Relaxed structures: Pmc21 ScAlN2(110) [wurtzite (10-10)] on P4/nmm LaSF(001)

3 cells of ScAlN2(110) on 6 of LaSF(001), with [1-11] along [100]; the film is strained by +1.5% and −4.0% in the plane and +1.6% along its normal. The learned potential PET-MAD placed the film on the substrate, for up to three pairs of terminations. DFT then relaxed up to 6 Å on each side of the interface, with the rest of the substrate held and the rest of the film rigid, and the same atoms of each slab alone.

The strained slab of Pmc21 ScAlN2(110) [wurtzite (10-10)] alone (42 Al, 84 N and 42 Sc atoms), relaxed in r2SCAN+rVV10:
168
Lattice="8.0772 0 0 0 12.1158 0 0 0 32" pbc="T T F"
Sc 6.796 1.01 6.608
Sc 1.411 5.048 6.608
Sc 4.104 9.087 6.608
N 2.568 0.486 6.743
N 5.261 4.525 6.743
N 7.953 8.563 6.743
N 7.846 2.702 6.779
N 2.462 6.74 6.779
N 5.154 10.779 6.779
Al 4.224 3.139 7.117
Al 6.916 7.178 7.117
Al 1.531 11.216 7.117
N 5.114 1.614 7.559
Al 6.817 4.032 7.605
N 7.806 5.652 7.559
Al 1.433 8.071 7.605
N 2.422 9.691 7.559
Al 4.125 12.109 7.605
Sc 1.452 1.921 7.667
Sc 4.144 5.96 7.667
Sc 6.836 9.998 7.667
N 2.608 3.747 7.788
N 5.3 7.785 7.788
N 7.992 11.824 7.788
Sc 5.511 1.895 9.59
N 6.638 3.766 9.574
Sc 0.127 5.933 9.59
N 1.253 7.804 9.574
Sc 2.819 9.972 9.59
N 3.945 11.843 9.574
N 1.318 1.479 9.704
Al 2.893 4.029 9.702
N 4.01 5.517 9.703
Al 5.586 8.068 9.702
N 6.703 9.556 9.704
Al 0.201 12.106 9.702
N 3.848 2.624 10.497
N 6.541 6.663 10.497
N 1.156 10.702 10.497
Al 2.873 0.988 10.572
Sc 0.183 2.889 10.646
Al 5.566 5.026 10.572
Sc 2.876 6.927 10.646
Al 0.181 9.065 10.572
Sc 5.568 10.966 10.646
N 6.779 0.63 10.713
N 1.394 4.668 10.713
N 4.086 8.707 10.713
N 2.688 0.697 12.488
Sc 4.22 2.886 12.509
N 5.381 4.736 12.488
Sc 6.913 6.925 12.509
N 8.073 8.774 12.488
Sc 1.528 10.964 12.509
Al 7.022 0.935 12.598
N 0.045 2.451 12.647
Al 1.637 4.974 12.598
N 2.737 6.49 12.647
Al 4.33 9.012 12.598
N 5.429 10.528 12.647
Al 1.603 1.954 13.518
N 2.566 3.581 13.45
Al 4.295 5.992 13.518
N 5.259 7.62 13.45
Al 6.987 10.031 13.518
N 7.951 11.658 13.45
N 5.512 1.603 13.633
Sc 6.99 3.865 13.597
N 0.127 5.642 13.633
Sc 1.605 7.903 13.597
N 2.82 9.681 13.633
Sc 4.297 11.942 13.597
N 1.398 1.665 15.429
Sc 2.929 3.855 15.45
N 4.09 5.704 15.429
Sc 5.622 7.893 15.45
N 6.782 9.742 15.429
Sc 0.237 11.932 15.45
Al 5.731 1.903 15.539
Al 0.346 5.942 15.539
Al 3.039 9.98 15.539
N 6.831 3.42 15.588
N 1.446 7.458 15.588
N 4.139 11.497 15.588
N 6.66 0.511 16.392
N 1.275 4.549 16.392
N 3.968 8.588 16.392
Sc 3.006 0.794 16.538
Al 0.312 2.922 16.459
Sc 5.699 4.833 16.538
Al 3.004 6.961 16.459
Sc 0.314 8.872 16.538
Al 5.697 10.999 16.459
N 4.221 2.572 16.574
N 6.914 6.61 16.574
N 1.529 10.649 16.574
Sc 7.023 0.784 18.391
N 0.107 2.633 18.37
Sc 1.639 4.823 18.391
N 2.799 6.672 18.37
Sc 4.331 8.861 18.391
N 5.492 10.711 18.37
N 2.848 0.349 18.529
Al 4.44 2.871 18.48
N 5.54 4.388 18.529
Al 7.133 6.91 18.48
N 0.155 8.426 18.529
Al 1.748 10.948 18.48
N 5.369 1.479 19.333
N 8.062 5.518 19.333
N 2.677 9.556 19.333
Al 7.098 3.89 19.4
Al 1.713 7.929 19.4
Al 4.406 11.967 19.4
Sc 1.716 1.763 19.479
N 2.93 3.54 19.515
Sc 4.408 5.801 19.479
N 5.623 7.578 19.515
Sc 7.1 9.84 19.479
N 0.238 11.617 19.515
Sc 5.745 1.74 21.331
N 6.91 3.601 21.294
Sc 0.36 5.779 21.331
N 1.525 7.639 21.294
Sc 3.053 9.817 21.331
N 4.218 11.678 21.294
Al 3.159 3.823 21.426
Al 5.852 7.861 21.426
Al 0.467 11.9 21.426
N 1.57 1.308 21.483
N 4.262 5.347 21.483
N 6.955 9.385 21.483
Al 3.157 0.817 22.298
N 4.104 2.449 22.286
Al 5.849 4.855 22.298
N 6.796 6.488 22.286
Al 0.464 8.894 22.298
N 1.411 10.526 22.286
N 7.037 0.437 22.434
Sc 0.412 2.734 22.383
N 1.652 4.476 22.434
Sc 3.105 6.773 22.383
N 4.345 8.514 22.434
Sc 5.797 10.812 22.383
N 3.002 0.5 24.225
N 5.694 4.539 24.225
N 0.309 8.577 24.225
Sc 4.5 2.709 24.328
Sc 7.192 6.747 24.328
Sc 1.807 10.786 24.328
Al 7.247 0.713 24.399
N 0.238 2.273 24.412
Al 1.862 4.752 24.399
N 2.93 6.311 24.412
Al 4.554 8.79 24.399
N 5.623 10.35 24.412
Al 1.93 1.874 24.87
Al 4.622 5.912 24.87
Al 7.315 9.951 24.87
N 2.821 3.381 25.221
N 5.513 7.42 25.221
N 0.128 11.458 25.221
N 5.716 1.328 25.29
N 0.332 5.367 25.29
N 3.024 9.405 25.29
Sc 7.267 3.74 25.395
Sc 1.882 7.779 25.395
Sc 4.575 11.817 25.395
